Relaxed structures from a DFT study of In on Al's site near the interface of amorphous Al2O3 on amorphous InGaZn4O7

They can include metastable forms and reference structures, such as a clean host or a free molecule. Learned potentials proposed many of the starting structures, and made any amorphous part.

A periodic cell (Al51Ga11In12O155Zn44), relaxed in r2SCAN:
273
Lattice="11 0 0 0 11 0 0 0 25.5228" pbc="T T T"
Al 3.616 1.349 0.047
Zn 3.551 4.385 0.051
Zn 0.543 1.318 0.198
O 5.501 3.875 0.177
O 8.558 7.754 0.176
Al 10.674 4.567 0.35
Zn 2.24 6.969 0.385
Zn 10.51 7.898 0.448
Zn 5.082 8.637 0.393
Ga 6.64 0.5 0.52
O 7.002 9.731 0.586
In 7.559 5.816 0.675
O 3.202 8.842 0.794
Zn 8.614 2.297 1.432
O 2.982 5.594 1.439
O 6.004 7.198 1.436
O 3.945 1.863 1.706
O 10.417 1.542 1.829
O 6.872 1.358 2.129
O 7.749 3.973 2.062
O 10.841 4.457 2.14
O 0.87 7.593 2.083
In 7.742 8.449 2.123
In 5.692 3.182 2.275
Zn 4.455 6.508 2.378
Zn 1.342 5.687 2.573
O 8.679 6.587 2.559
Zn 2.357 8.891 2.632
Zn 10.721 10.879 2.79
O 9.539 9.349 2.949
O 1.669 10.67 3.028
Ga 3.047 0.938 3.055
Zn 0.325 2.756 3.161
O 4.854 4.862 3.314
Zn 10.476 7.667 3.514
In 8.935 4.802 3.631
O 3.797 7.903 3.608
O 6.954 9.585 3.654
O 2.15 2.417 3.798
O 4.402 10.968 3.818
Zn 6.31 0.613 3.857
O 5.482 2.498 4.38
O 1.944 5.456 4.432
Zn 5.264 8.945 4.436
Ga 8.649 10.011 4.6
O 10.188 3.347 4.699
In 3.413 3.828 4.662
O 10.282 0.156 4.778
Zn 5.73 5.737 4.814
O 0.921 8.364 4.822
O 9.944 6.292 5.016
Zn 2.602 7.292 5.05
Zn 1.014 10.311 5.22
O 7.554 4.997 5.261
O 7.678 0.439 5.358
O 6.344 7.371 5.544
Zn 4.314 0.512 5.7
In 0.369 4.811 5.725
O 8.912 8.627 5.793
Zn 9.432 1.575 5.899
Ga 8.116 6.846 5.89
O 4.644 4.65 6.077
O 2.458 0.233 6.159
In 6.45 3.228 6.171
O 5.1 9.759 6.197
O 1.844 3.571 6.609
In 10.751 7.943 6.571
O 3.275 7.744 6.79
Zn 6.67 10.788 6.92
O 5.416 1.452 7.034
Zn 1.53 1.64 6.982
O 8.207 2.474 7.142
Zn 5.367 8.153 7.234
O 0.571 6.161 7.389
O 0.758 9.528 7.395
Zn 2.818 9.597 7.41
O 10.714 1.49 7.554
O 8.708 6.844 7.705
Zn 4.677 5.111 7.947
Zn 2.364 6.771 8.148
O 6.238 4.033 8.202
O 6.786 9.582 8.426
Zn 9.704 2.868 8.524
Ga 1.966 3.821 8.473
O 5.571 6.751 8.521
Zn 4.247 1.199 8.563
Zn 0.048 10.856 8.596
O 2.554 2.11 8.844
Zn 7.004 2.354 8.78
Zn 7.277 5.624 8.834
Zn 10.195 5.72 8.865
O 3.856 10.313 8.905
O 3.096 5.125 9.065
In 8.387 8.46 9.154
O 0.352 3.998 9.306
O 8.763 4.472 9.344
O 9.493 10.166 9.636
O 2.274 7.818 9.701
O 5.702 1.403 9.917
Zn 5.692 10.211 10.034
O 8.569 2.059 10.088
O 10.321 7.209 10.117
O 1.155 10.975 10.225
O 7.499 7.061 10.423
Zn 5.513 7.26 10.383
In 2.835 9.607 10.669
Ga 8.516 0.363 10.769
In 2.152 1.694 10.946
Ga 0.991 7.295 10.872
Ga 8.41 3.713 11.1
Zn 3.478 5.096 11.12
O 4.75 8.83 11.199
Zn 0.323 4.355 11.27
Zn 10.748 9.966 11.312
O 7.127 10.394 11.35
Ga 5.398 2.477 11.372
O 3.69 3.179 11.404
O 6.597 3.899 11.385
O 1.636 5.741 11.734
O 3.5 0.311 11.783
O 9.58 4.988 11.834
Zn 8.934 6.954 11.76
O 4.897 6.135 11.94
O 1.149 8.779 11.952
O 0.673 2.641 12.077
O 9.721 0.37 12.158
O 9.362 8.687 12.561
Zn 6.415 5.305 12.797
O 8.534 2.731 12.946
Ga 10.197 1.904 13.027
Zn 4.785 7.896 12.954
Zn 7.733 9.625 13.02
O 5.64 1.66 13.132
Al 4.121 0.531 13.388
O 7.96 6.232 13.635
Zn 10.982 8.73 13.624
Zn 9.586 5.224 13.824
O 3.062 7.705 13.794
In 1.909 6.026 13.902
Ga 7.157 2.446 14.132
O 6.36 8.378 14.089
Zn 1.543 2.695 14.197
Zn 4.377 3.138 14.153
O 0.004 6.893 14.238
O 3.154 1.609 14.273
O 2.843 4.272 14.282
O 0.126 1.326 14.433
O 10.837 4.002 14.432
O 6.198 4.076 14.372
O 4.251 10.037 14.352
O 7.21 10.699 14.61
O 1.238 9.734 14.764
Al 2.847 9.009 14.924
Al 7.535 7.335 14.988
Al 5.792 9.809 15.26
Al 0.359 0.062 15.553
O 7.861 1.934 15.794
O 8.947 7.943 15.882
Al 8.123 0.216 15.998
O 4.235 5.714 16.032
Al 10.993 6.835 16.026
O 9.715 10.486 15.955
Al 5.851 4.807 16.073
O 1.42 5.701 16.092
O 4.627 3.259 16.228
Al 0.026 4.125 16.188
Al 2.974 4.365 16.202
O 6.718 6.419 16.231
O 1.601 3.157 16.302
O 3.088 8.384 16.545
O 5.357 0.203 16.571
O 9.918 5.585 16.584
O 6.257 8.903 16.708
O 7.352 4.208 16.997
Al 9.691 9.053 16.993
O 0.908 0.495 17.091
O 0.292 8.269 17.052
Al 4.881 1.796 17.182
O 9.987 3.118 17.22
Al 8.061 2.644 17.486
Al 3.522 6.462 17.507
Al 1.626 1.952 17.574
Al 8.502 5.393 17.596
O 7.747 10.927 17.726
Al 6.392 7.476 17.808
Al 1.887 8.664 17.82
O 3.308 1.515 17.977
O 3.076 4.724 17.987
Al 6.074 10.243 17.987
O 6.237 2.336 18.247
O 5.019 6.555 18.484
O 7.735 6.622 18.609
O 2.391 7.21 18.634
O 9.502 9.443 18.709
O 8.905 1.88 18.946
O 2.228 10.019 18.862
O 1.138 2.917 18.975
Al 10.249 3.127 19.072
O 9.114 4.57 19.137
O 5.98 8.824 19.103
Al 8.96 0.14 19.228
O 5.104 0.14 19.341
Al 3.341 0.321 19.279
Al 2.515 4.162 19.542
Al 5.772 3.094 19.746
O 3.97 3.096 20.136
O 6.448 4.694 20.102
O 1.115 5.297 20.072
Al 5.185 5.923 20.126
Al 10.002 8.497 20.09
Al 8.153 5.636 20.193
O 0.725 8.405 20.179
O 10.69 0.255 20.293
Al 2.002 6.963 20.348
Al 1.185 10.138 20.447
O 9.335 6.986 20.492
Al 5.041 8.638 20.592
O 7.783 10.852 20.563
O 3.555 5.571 20.657
O 2.462 0.403 20.816
Al 6.121 0.34 20.871
O 10.508 3.047 20.936
O 3.311 8.328 20.994
O 5.939 2.064 21.177
O 5.853 7.154 21.22
Al 0.539 4.38 21.434
Al 10.741 1.452 21.668
O 9.513 9.187 21.664
O 5.31 9.983 21.674
Al 4.297 2.614 21.867
O 2.156 3.777 22.043
O 8.345 5.561 22.059
O 1.818 6.64 22.156
Al 9.02 7.302 22.216
Al 8.42 10.501 22.239
O 0.961 10.051 22.39
O 9.239 1.147 22.542
Al 3.267 5.329 22.525
Al 2.352 0.313 22.604
O 3.971 1.139 22.79
O 4.704 4.079 22.83
Al 2.965 8.066 22.766
O 1.067 1.615 22.934
O 6.846 0.314 23.014
O 10.762 4.82 22.978
O 7.623 7.941 23.028
Al 5.965 7.218 23.111
O 4.199 6.82 23.18
O 10.428 7.496 23.302
O 7.537 3.379 23.411
Al 8.938 4.582 23.359
Al 10.618 9.31 23.399
Al 5.072 10.558 23.401
O 3.263 9.838 23.504
Al 7.896 1.663 23.567
Al 0.808 6.354 23.677
Al 1.636 3.257 23.774
O 8.97 9.955 23.911
Al 6.027 4.215 24.019
O 2.263 5.083 24.1
O 5.745 8.865 24.111
O 6.522 5.877 24.234
O 1.929 7.862 24.244
Al 7.7 8.897 24.567
O 3.016 2.733 24.756
Al 2.118 9.567 25.024
O 5.046 0.411 25.097
O 0.385 3.149 25.107
O 9.062 4.725 25.14
O 0.294 9.54 25.114
O 8.014 1.476 25.29
O 0.332 6.137 25.442
O 2.172 0.321 25.498

A periodic cell (Al51Ga11In12O155Zn44), relaxed in r2SCAN:
273
Lattice="11 0 0 0 11 0 0 0 25.5228" pbc="T T T"
Al 3.603 1.351 0.044
Zn 3.549 4.396 0.044
Zn 0.533 1.327 0.188
O 5.502 3.898 0.17
O 8.539 7.747 0.164
Al 10.659 4.578 0.347
Zn 2.224 6.969 0.377
Zn 10.492 7.902 0.441
Zn 5.068 8.634 0.384
Ga 6.627 0.496 0.515
O 6.984 9.726 0.578
In 7.539 5.812 0.663
O 3.187 8.842 0.787
Zn 8.603 2.298 1.421
O 2.97 5.599 1.435
O 5.991 7.196 1.427
O 3.94 1.864 1.702
O 10.408 1.549 1.821
O 6.862 1.36 2.121
O 7.744 3.977 2.057
O 10.83 4.466 2.138
O 0.858 7.599 2.083
In 7.731 8.449 2.115
In 5.687 3.187 2.268
Zn 4.441 6.514 2.376
Zn 1.332 5.694 2.572
O 8.671 6.593 2.554
Zn 2.348 8.895 2.625
Zn 10.715 10.885 2.781
O 9.531 9.357 2.935
O 1.663 10.675 3.026
Ga 3.041 0.945 3.054
Zn 0.316 2.763 3.155
O 4.847 4.867 3.306
Zn 10.466 7.676 3.514
In 8.93 4.809 3.626
O 3.789 7.911 3.607
O 6.946 9.592 3.641
O 2.142 2.425 3.794
O 4.392 10.977 3.825
Zn 6.298 0.623 3.855
O 5.482 2.51 4.371
O 1.94 5.463 4.432
Zn 5.263 8.948 4.431
Ga 8.641 10.021 4.585
O 10.184 3.353 4.696
In 3.409 3.833 4.655
O 10.277 0.163 4.771
Zn 5.728 5.74 4.806
O 0.91 8.371 4.829
O 9.942 6.296 5.016
Zn 2.593 7.302 5.05
Zn 1.006 10.316 5.211
O 7.675 0.45 5.345
O 7.551 5.006 5.259
O 6.335 7.373 5.54
Zn 4.301 0.501 5.711
In 0.365 4.816 5.723
O 8.905 8.633 5.771
Zn 9.432 1.579 5.896
Ga 8.108 6.857 5.887
O 4.639 4.655 6.07
O 2.443 0.229 6.165
In 6.449 3.232 6.164
O 5.119 9.764 6.192
O 1.835 3.572 6.612
In 10.735 7.946 6.574
O 3.266 7.76 6.791
Zn 6.678 10.802 6.915
O 5.412 1.46 7.027
Zn 1.523 1.642 6.992
O 8.207 2.479 7.135
Zn 5.352 8.162 7.228
O 0.57 6.163 7.394
O 0.734 9.527 7.416
Zn 2.782 9.601 7.429
O 10.71 1.489 7.565
O 8.718 6.875 7.702
Zn 4.684 5.12 7.937
Zn 2.357 6.786 8.149
O 6.245 4.043 8.194
O 6.807 9.619 8.436
Zn 9.704 2.876 8.525
Ga 1.966 3.831 8.471
O 5.576 6.762 8.512
Zn 4.245 1.2 8.558
Zn 0.039 10.859 8.624
O 2.557 2.121 8.849
Zn 7.005 2.357 8.773
Zn 7.285 5.638 8.826
Zn 10.206 5.728 8.874
O 3.851 10.32 8.896
O 3.101 5.138 9.055
In 8.404 8.493 9.161
O 0.365 4.002 9.331
O 8.771 4.488 9.337
O 2.282 7.835 9.707
O 9.515 10.177 9.698
O 5.699 1.413 9.914
Zn 5.732 10.248 10.044
O 8.569 2.074 10.075
O 10.327 7.214 10.13
O 1.165 10.986 10.242
O 7.505 7.085 10.415
Zn 5.518 7.273 10.37
In 2.851 9.625 10.67
Ga 8.557 0.404 10.824
In 2.146 1.715 10.949
Ga 0.997 7.317 10.878
Ga 8.407 3.723 11.096
Zn 3.491 5.117 11.091
O 4.781 8.864 11.173
O 6.586 3.942 11.343
Zn 0.354 4.375 11.289
Ga 5.402 2.507 11.357
O 3.692 3.202 11.412
Zn 10.784 10.02 11.4
O 7.161 10.425 11.379
O 1.664 5.772 11.749
Zn 8.934 6.97 11.747
O 3.492 0.33 11.789
O 9.596 4.987 11.831
O 4.892 6.164 11.945
O 1.161 8.779 11.984
O 0.715 2.676 12.138
O 9.771 0.447 12.2
O 9.397 8.676 12.615
Zn 6.418 5.315 12.788
O 8.458 2.69 12.879
Zn 4.859 7.959 12.926
Zn 7.777 9.646 13.037
O 5.63 1.681 13.11
Ga 10.18 2.021 13.118
Al 4.147 0.553 13.379
O 7.962 6.256 13.606
Zn 0.01 8.633 13.672
Zn 9.636 5.317 13.804
O 3.143 7.804 13.773
In 2.089 6.105 13.894
Ga 7.135 2.442 14.122
Zn 4.371 3.166 14.144
O 6.391 8.401 14.093
Zn 1.576 2.631 14.161
O 3.186 1.598 14.312
O 2.771 4.241 14.278
O 0.081 6.764 14.296
O 4.295 10.072 14.344
O 10.546 3.794 14.398
O 6.195 4.081 14.357
O 0.145 1.3 14.456
O 7.227 10.721 14.607
O 1.242 9.699 14.786
Al 2.891 9.069 14.939
Al 7.548 7.335 14.98
Al 5.821 9.824 15.265
Al 0.351 0.022 15.562
O 7.811 1.935 15.785
O 8.975 7.843 15.901
Al 8.142 0.227 15.996
O 4.285 5.67 15.988
O 9.706 10.431 15.956
Al 10.755 3.792 16.124
Al 5.873 4.797 16.066
O 1.804 5.993 16.125
Al 0.183 6.725 16.104
O 4.601 3.235 16.196
Al 2.953 4.374 16.187
O 6.726 6.411 16.204
O 1.471 3.232 16.3
O 5.339 0.186 16.581
O 10.097 5.434 16.627
O 3.151 8.482 16.564
O 6.359 8.928 16.701
O 7.382 4.197 16.997
Al 9.703 8.984 16.985
O 0.895 0.518 17.08
O 0.316 8.232 17.071
Al 4.836 1.784 17.156
O 9.838 2.894 17.267
Al 3.441 6.458 17.4
Al 7.95 2.571 17.547
Al 1.593 1.982 17.572
Al 8.555 5.38 17.575
O 7.738 0.031 17.736
Al 6.381 7.464 17.774
Al 1.916 8.686 17.822
O 3.271 1.534 17.967
O 3.076 4.689 17.97
Al 6.08 10.255 17.991
O 6.169 2.352 18.234
O 4.983 6.553 18.413
O 7.744 6.609 18.564
O 2.399 7.221 18.623
O 9.468 9.45 18.687
O 2.21 10.044 18.867
O 1.075 2.924 18.969
O 8.772 1.918 19.116
Al 10.181 3.088 19.129
O 9.148 4.59 19.128
O 5.948 8.822 19.076
O 5.087 0.15 19.343
Al 8.931 0.157 19.254
Al 3.323 0.348 19.282
Al 2.495 4.174 19.527
Al 5.733 3.103 19.748
O 3.933 3.089 20.135
O 6.427 4.704 20.067
O 1.107 5.303 20.069
Al 5.158 5.939 20.061
Al 9.984 8.516 20.076
Al 8.141 5.642 20.166
O 0.708 8.415 20.169
O 10.666 0.266 20.28
Al 1.995 6.971 20.332
Al 1.169 10.149 20.443
O 9.3 7.01 20.471
O 3.544 5.573 20.638
Al 5.016 8.646 20.572
O 7.745 10.806 20.568
O 2.438 0.424 20.818
Al 6.098 0.345 20.883
O 10.496 3.047 20.971
O 3.288 8.338 20.985
O 5.911 2.072 21.175
O 5.829 7.156 21.183
Al 0.535 4.386 21.433
Al 10.726 1.443 21.684
O 9.512 9.196 21.661
O 5.28 9.983 21.669
Al 4.263 2.619 21.869
O 2.149 3.776 22.045
O 8.344 5.559 22.036
O 1.808 6.643 22.145
Al 9.008 7.305 22.2
Al 8.391 10.485 22.241
O 0.938 10.069 22.383
O 9.216 1.131 22.537
Al 3.259 5.336 22.511
Al 2.333 0.32 22.606
O 3.951 1.143 22.795
O 4.69 4.083 22.825
Al 2.95 8.069 22.756
O 1.05 1.62 22.95
O 6.819 0.318 23.003
O 10.758 4.83 22.976
O 7.605 7.954 22.998
Al 5.951 7.22 23.079
O 4.188 6.827 23.163
Al 8.93 4.586 23.345
O 10.412 7.497 23.291
O 7.529 3.382 23.399
Al 10.597 9.313 23.389
Al 5.051 10.557 23.399
O 3.243 9.84 23.499
Al 7.876 1.664 23.555
Al 0.796 6.359 23.668
Al 1.626 3.269 23.778
O 8.946 9.949 23.911
Al 6.02 4.223 24.003
O 2.257 5.093 24.095
O 5.731 8.863 24.101
O 6.517 5.886 24.206
O 1.915 7.865 24.235
Al 7.677 8.888 24.557
O 3.006 2.741 24.761
Al 2.102 9.568 25.019
O 5.03 0.407 25.095
O 0.375 3.161 25.108
O 9.049 4.729 25.129
O 0.278 9.541 25.104
O 7.995 1.477 25.28
O 0.319 6.145 25.436
O 2.158 0.323 25.495

A periodic cell (Al51Ga11In12O155Zn44), relaxed in HSE06:
273
Lattice="11 0 0 0 11 0 0 0 25.5228" pbc="T T T"
Al 3.617 1.342 0.025
Zn 3.567 4.387 0.034
Zn 0.551 1.336 0.165
O 5.515 3.883 0.163
O 8.555 7.754 0.162
Al 10.682 4.584 0.325
Zn 2.234 6.973 0.359
Zn 10.51 7.903 0.419
Zn 5.086 8.633 0.368
Ga 6.643 0.492 0.497
O 6.999 9.724 0.565
In 7.569 5.822 0.659
O 3.198 8.839 0.764
Zn 8.62 2.288 1.408
O 2.994 5.608 1.415
O 6.011 7.198 1.413
O 3.959 1.85 1.684
O 10.435 1.546 1.81
O 7.77 3.973 2.048
O 6.874 1.354 2.1
O 10.862 4.471 2.108
O 0.872 7.596 2.081
In 7.747 8.448 2.099
In 5.721 3.184 2.252
Zn 4.461 6.515 2.364
O 8.654 6.581 2.539
Zn 1.359 5.694 2.554
Zn 2.366 8.898 2.6
Zn 10.725 10.887 2.777
O 9.539 9.353 2.926
Ga 3.062 0.952 3.043
O 1.684 10.68 3.026
Zn 0.334 2.78 3.139
O 4.867 4.862 3.286
Zn 10.486 7.687 3.515
In 8.939 4.813 3.618
O 3.803 7.913 3.599
O 6.964 9.583 3.621
O 4.406 0.006 3.839
O 2.177 2.439 3.778
Zn 6.312 0.638 3.851
O 5.552 2.534 4.347
O 1.96 5.459 4.424
Zn 5.296 8.934 4.424
In 3.434 3.849 4.615
Ga 8.645 10.004 4.574
O 10.206 3.382 4.67
O 10.277 0.151 4.764
Zn 5.761 5.698 4.805
O 0.921 8.372 4.838
O 9.959 6.294 4.996
Zn 2.607 7.312 5.043
Zn 1.013 10.316 5.19
O 7.685 0.421 5.348
O 7.582 5 5.262
O 6.343 7.35 5.529
Zn 4.271 0.447 5.731
In 0.384 4.822 5.705
O 8.92 8.612 5.75
Zn 9.423 1.538 5.922
Ga 8.117 6.848 5.879
O 4.642 4.627 6.055
O 2.414 0.212 6.191
In 6.451 3.205 6.168
O 5.133 9.736 6.185
O 1.806 3.575 6.633
In 10.738 7.935 6.561
O 3.25 7.747 6.804
Zn 6.66 10.796 6.915
O 5.386 1.449 7.012
Zn 1.516 1.649 7.007
O 8.195 2.457 7.142
Zn 5.323 8.124 7.206
O 0.553 6.158 7.381
O 0.712 9.485 7.449
Zn 2.742 9.582 7.462
O 10.701 1.467 7.58
O 8.714 6.885 7.699
Zn 4.685 5.111 7.927
O 6.25 4.041 8.173
Zn 2.331 6.778 8.165
Zn 9.702 2.858 8.542
Ga 1.955 3.827 8.485
O 5.582 6.751 8.514
O 6.815 9.648 8.457
Zn 4.243 1.195 8.568
Zn 0.035 10.837 8.64
Zn 7.007 2.377 8.797
Zn 7.293 5.633 8.815
O 2.549 2.122 8.866
Zn 10.206 5.724 8.891
O 3.835 10.317 8.902
O 3.102 5.128 9.047
In 8.381 8.493 9.14
O 0.361 4.006 9.348
O 8.765 4.476 9.348
O 2.295 7.822 9.729
O 9.504 10.149 9.704
O 5.696 1.42 9.921
O 8.57 2.066 10.096
Zn 5.735 10.253 10.066
O 10.359 7.185 10.162
O 1.173 10.972 10.253
O 7.521 7.096 10.405
Zn 5.531 7.267 10.376
In 2.855 9.618 10.675
Ga 8.56 0.388 10.824
Ga 1.023 7.299 10.907
In 2.153 1.696 10.96
Ga 8.413 3.714 11.113
Zn 3.499 5.102 11.106
O 4.779 8.857 11.173
Zn 0.358 4.368 11.314
Ga 5.401 2.49 11.379
O 3.695 3.185 11.411
O 6.598 3.913 11.376
Zn 10.78 9.98 11.389
O 7.159 10.443 11.405
Zn 8.947 6.971 11.742
O 3.498 0.32 11.796
O 9.595 4.973 11.849
O 1.68 5.758 11.782
O 4.91 6.158 11.947
O 1.175 8.77 11.995
O 0.716 2.653 12.135
O 9.783 0.423 12.185
O 9.409 8.67 12.629
Zn 6.426 5.302 12.81
O 8.486 2.678 12.913
Zn 4.852 7.957 12.932
Zn 7.785 9.641 13.049
O 5.629 1.677 13.133
Ga 10.194 1.975 13.102
Al 4.14 0.551 13.389
O 7.968 6.255 13.625
Zn 0.024 8.631 13.689
Zn 9.649 5.321 13.823
O 3.147 7.799 13.803
In 2.1 6.102 13.929
Ga 7.149 2.433 14.141
O 6.392 8.4 14.101
Zn 1.562 2.656 14.181
Zn 4.373 3.146 14.182
O 3.166 1.601 14.293
O 2.791 4.25 14.306
O 0.107 6.773 14.327
O 10.615 3.834 14.421
O 6.204 4.065 14.378
O 4.297 10.078 14.362
O 0.129 1.31 14.478
O 7.239 10.711 14.628
O 1.249 9.715 14.8
Al 7.547 7.337 14.994
Al 2.892 9.074 14.956
Al 5.827 9.821 15.274
Al 0.358 0.035 15.58
O 7.819 1.923 15.807
O 8.962 7.859 15.916
Al 8.145 0.215 16.019
O 4.301 5.658 16.015
O 9.718 10.437 15.978
Al 10.787 3.815 16.145
Al 5.887 4.79 16.081
Al 0.21 6.725 16.128
O 4.614 3.222 16.221
Al 2.974 4.367 16.21
O 1.823 5.988 16.152
O 6.73 6.406 16.214
O 1.494 3.236 16.325
O 5.357 0.186 16.595
O 3.149 8.486 16.576
O 10.111 5.45 16.65
O 6.343 8.918 16.709
O 7.398 4.197 17.002
Al 9.711 8.984 16.994
O 0.91 0.533 17.09
O 0.323 8.232 17.082
Al 4.859 1.776 17.187
O 9.854 2.924 17.275
Al 3.45 6.446 17.419
Al 1.613 1.987 17.59
Al 7.973 2.58 17.552
Al 8.571 5.372 17.591
O 7.747 0.001 17.752
Al 6.389 7.455 17.781
Al 1.923 8.681 17.833
O 3.288 1.528 17.985
O 3.094 4.683 17.991
Al 6.09 10.242 17.997
O 6.194 2.355 18.252
O 4.989 6.559 18.429
O 7.749 6.597 18.571
O 2.405 7.216 18.631
O 9.491 9.446 18.696
O 2.216 10.04 18.874
O 1.09 2.926 18.984
O 8.802 1.902 19.097
Al 10.197 3.086 19.133
O 9.152 4.581 19.144
O 5.969 8.815 19.084
O 5.099 0.142 19.344
Al 8.945 0.145 19.255
Al 3.336 0.333 19.288
Al 2.514 4.172 19.548
Al 5.747 3.104 19.76
O 3.953 3.089 20.148
O 6.436 4.704 20.078
O 1.124 5.301 20.076
Al 5.171 5.938 20.07
Al 10.002 8.514 20.082
Al 8.149 5.644 20.171
O 0.725 8.412 20.178
O 10.679 0.26 20.285
Al 2.013 6.966 20.337
Al 1.179 10.147 20.448
O 9.305 7.015 20.471
O 3.56 5.568 20.644
Al 5.038 8.64 20.575
O 7.763 10.808 20.572
O 2.452 0.416 20.819
Al 6.115 0.341 20.881
O 10.509 3.04 20.972
O 3.312 8.327 20.983
O 5.925 2.066 21.178
O 5.846 7.152 21.19
Al 0.549 4.378 21.431
Al 10.743 1.435 21.682
O 9.526 9.194 21.663
O 5.297 9.982 21.665
Al 4.282 2.614 21.875
O 2.164 3.774 22.038
O 8.36 5.56 22.034
O 1.83 6.638 22.141
Al 9.021 7.303 22.198
Al 8.411 10.488 22.24
O 0.947 10.077 22.383
O 9.235 1.129 22.538
Al 3.273 5.331 22.509
Al 2.347 0.318 22.604
Al 2.976 8.06 22.748
O 3.963 1.139 22.794
O 4.705 4.074 22.833
O 1.067 1.621 22.941
O 6.837 0.316 22.997
O 10.771 4.832 22.967
O 7.623 7.942 23.003
Al 5.97 7.212 23.08
O 4.208 6.817 23.163
Al 8.946 4.591 23.343
O 10.43 7.495 23.279
O 7.551 3.383 23.399
Al 10.612 9.308 23.377
Al 5.066 10.552 23.389
Al 7.891 1.663 23.545
O 3.259 9.835 23.484
Al 0.813 6.357 23.653
Al 1.642 3.27 23.766
O 8.962 9.945 23.904
Al 6.04 4.219 24.005
O 2.271 5.088 24.086
O 5.748 8.859 24.087
O 6.535 5.879 24.213
O 1.932 7.865 24.215
Al 7.693 8.887 24.549
O 3.007 2.735 24.761
Al 2.115 9.565 24.994
O 5.046 0.4 25.082
O 0.384 3.165 25.085
O 9.068 4.741 25.122
O 0.295 9.534 25.087
O 8.006 1.473 25.265
O 0.34 6.15 25.419
O 2.171 0.318 25.472
